Relaxed structures from a DFT study of atomic F adsorbed on amorphous HfO2 with 6.7 OH per nm²

They can include metastable forms and reference structures, such as a clean host or a free molecule. Learned potentials proposed many of the starting structures, and made any amorphous part.

A slab (FH14Hf28O63, net moment 1 μB), relaxed in r2SCAN+rVV10 with the first 49 atoms held:
106
Lattice="11.0452 0 0 -0.3012 10.8186 0 0 0 30" pbc="T T F"
H 3.936 6.808 5
O 4.146 7.473 5.655
H 0.503 1.544 6.021
H 2.618 3.776 6.006
O 1.034 0.885 6.479
O 1.971 3.436 6.627
H 6.892 8.544 6.691
O 1.544 9.102 6.869
O 9.528 8.735 7.066
Hf 3.057 7.979 7.209
H 4.377 10.627 7.22
O 2.018 6.307 7.3
O 4.565 9.685 7.311
O 6.901 8.257 7.61
Hf -0.088 9.996 7.559
O 10.165 4.413 7.75
Hf 2.333 1.742 7.914
O 4.261 1.958 7.916
Hf 1.026 4.792 7.981
H 6.879 6.044 7.958
O 9.872 0.572 8.287
O 6.962 5.309 8.578
O 7.571 2.533 8.751
Hf 8.725 8.243 8.782
O 1.72 0.124 8.932
Hf 5.617 9.168 9.042
O 1.548 3.061 9.13
Hf 8.717 4.309 9.109
O 3.958 7.954 9.117
Hf 5.618 2.347 9.356
O 9.403 6.454 9.389
O 10.53 9.066 9.431
O 5.564 0.263 9.567
Hf 8.797 1.012 9.78
O 7.66 9.826 9.836
O 0.983 5.385 9.872
O 5.046 4.194 9.951
O 6.887 7.56 9.973
O 9.74 2.813 10.215
Hf 6.206 5.764 10.69
O 1.466 8.172 10.661
Hf 0.733 10.249 10.7
Hf -0.152 6.857 10.828
Hf 0.517 3.438 10.92
O 7.726 4.499 10.956
O 4.279 2.079 11.061
O 6.846 1.814 11.203
Hf 3.387 7.977 11.179
O 5.192 9.052 11.168
O 10.117 0.258 11.21
O 4.153 6.106 11.318
O 0.866 1.421 11.359
O 2.747 10.166 11.528
O 10.319 5.011 11.589
Hf 5.253 0.327 11.673
Hf 4.018 4.01 11.768
O 9.401 8.134 11.782
Hf 7.34 8.691 11.812
O 2.093 3.641 12.137
O 6.708 6.866 12.488
O 5.762 4.219 12.599
O 6.724 10.45 12.551
Hf 7.467 3.079 12.664
O 0.431 9.896 12.728
O 0.382 6.841 12.897
Hf 10.782 1.035 13.15
O 8.854 1.665 13.217
O 3.029 8.091 13.232
O -0.084 3.136 13.267
O 4.345 0.187 13.472
Hf 10.219 5.117 13.588
Hf 2.244 10.036 13.729
O 8.276 4.665 13.799
Hf 10.154 8.538 13.761
H 5.779 4.86 13.884
O 3.175 5.117 13.921
O 7.945 8.706 13.888
O 6.484 1.825 14.034
O 1.549 1.218 14.104
Hf 1.861 3.316 14.207
Hf 7.95 0.159 14.378
O 3.863 2.817 14.388
Hf 7.418 6.67 14.403
Hf 1.945 6.762 14.363
O 9.668 10.446 14.394
O 9.467 6.784 14.629
O 0.752 5.048 14.823
O 5.86 5.29 14.811
O 0.99 8.554 14.841
Hf 4.915 1.233 15.103
O 5.964 10.452 15.546
O 3.049 10.616 15.671
Hf 4.224 4.582 15.785
H 5.89 9.513 15.796
F 8.382 1.208 15.982
O 6.619 7.566 15.993
O 3.053 6.433 16.084
O 2.357 3.585 16.279
H 2.435 10.638 16.41
O 5.157 2.752 16.582
H 6.076 7.037 16.597
H 1.708 4.135 16.732
H 3.254 6.863 16.919
H 5.946 2.801 17.13
O 4.896 5.42 17.49
H 5.413 4.992 18.172

A slab (FH14Hf28O63, net moment 1 μB), relaxed in r2SCAN+rVV10 with the first 49 atoms held:
106
Lattice="11.0452 0 0 -0.3012 10.8186 0 0 0 30" pbc="T T F"
H 3.936 6.808 5
O 4.146 7.473 5.655
H 0.503 1.544 6.021
H 2.618 3.776 6.006
O 1.034 0.885 6.479
O 1.971 3.436 6.627
H 6.892 8.544 6.691
O 1.544 9.102 6.869
O 9.528 8.735 7.066
Hf 3.057 7.979 7.209
H 4.377 10.627 7.22
O 2.018 6.307 7.3
O 4.565 9.685 7.311
O 6.901 8.257 7.61
Hf -0.088 9.996 7.559
O 10.165 4.413 7.75
Hf 2.333 1.742 7.914
O 4.261 1.958 7.916
Hf 1.026 4.792 7.981
H 6.879 6.044 7.958
O 9.872 0.572 8.287
O 6.962 5.309 8.578
O 7.571 2.533 8.751
Hf 8.725 8.243 8.782
O 1.72 0.124 8.932
Hf 5.617 9.168 9.042
O 1.548 3.061 9.13
Hf 8.717 4.309 9.109
O 3.958 7.954 9.117
Hf 5.618 2.347 9.356
O 9.403 6.454 9.389
O 10.53 9.066 9.431
O 5.564 0.263 9.567
Hf 8.797 1.012 9.78
O 7.66 9.826 9.836
O 0.983 5.385 9.872
O 5.046 4.194 9.951
O 6.887 7.56 9.973
O 9.74 2.813 10.215
Hf 6.206 5.764 10.69
O 1.466 8.172 10.661
Hf 0.733 10.249 10.7
Hf -0.152 6.857 10.828
Hf 0.517 3.438 10.92
O 7.726 4.499 10.956
O 4.279 2.079 11.061
O 6.846 1.814 11.203
Hf 3.387 7.977 11.179
O 5.192 9.052 11.168
O 10.09 0.269 11.258
O 0.835 1.397 11.343
O 4.168 6.106 11.323
O 10.272 5.052 11.542
O 2.79 10.179 11.541
Hf 5.188 0.321 11.646
Hf 4.012 4.025 11.787
O 9.399 8.136 11.777
Hf 7.359 8.654 11.768
O 2.115 3.642 12.153
O 6.72 6.849 12.475
O 6.757 10.459 12.454
Hf 7.49 3.098 12.635
O 5.769 4.183 12.626
O 0.433 9.89 12.739
O 0.382 6.846 12.887
O -0.082 3.176 13.013
O 3.036 8.051 13.211
Hf 10.854 1.081 13.259
O 8.869 1.687 13.311
O 4.505 0.054 13.539
Hf 10.224 5.111 13.543
Hf 2.292 10.026 13.727
O 1.81 1.142 13.83
O 8.28 4.669 13.8
Hf 10.178 8.555 13.763
O 7.915 8.726 13.849
H 5.799 4.845 13.913
O 3.196 5.119 13.941
O 6.541 1.812 14.066
Hf 7.907 0.094 14.161
Hf 1.802 3.229 14.259
Hf 1.945 6.731 14.345
O 3.876 2.813 14.419
Hf 7.426 6.665 14.398
O 9.621 10.457 14.44
O 9.466 6.8 14.596
O 0.741 5.029 14.776
O 5.876 5.297 14.828
O 1.003 8.556 14.833
Hf 4.926 1.273 15.108
F 0.133 2.218 15.204
O 3.112 10.631 15.699
Hf 4.203 4.609 15.789
O 6.267 10.683 15.751
O 6.692 7.572 16.014
O 3.022 6.442 16.092
H 6.182 9.765 16.067
O 2.382 3.596 16.293
H 2.493 10.687 16.433
O 5.141 2.768 16.611
H 6.115 7.057 16.599
H 1.677 4.061 16.755
H 3.216 6.883 16.923
H 5.751 2.813 17.349
O 4.891 5.47 17.488
H 5.483 5.085 18.134
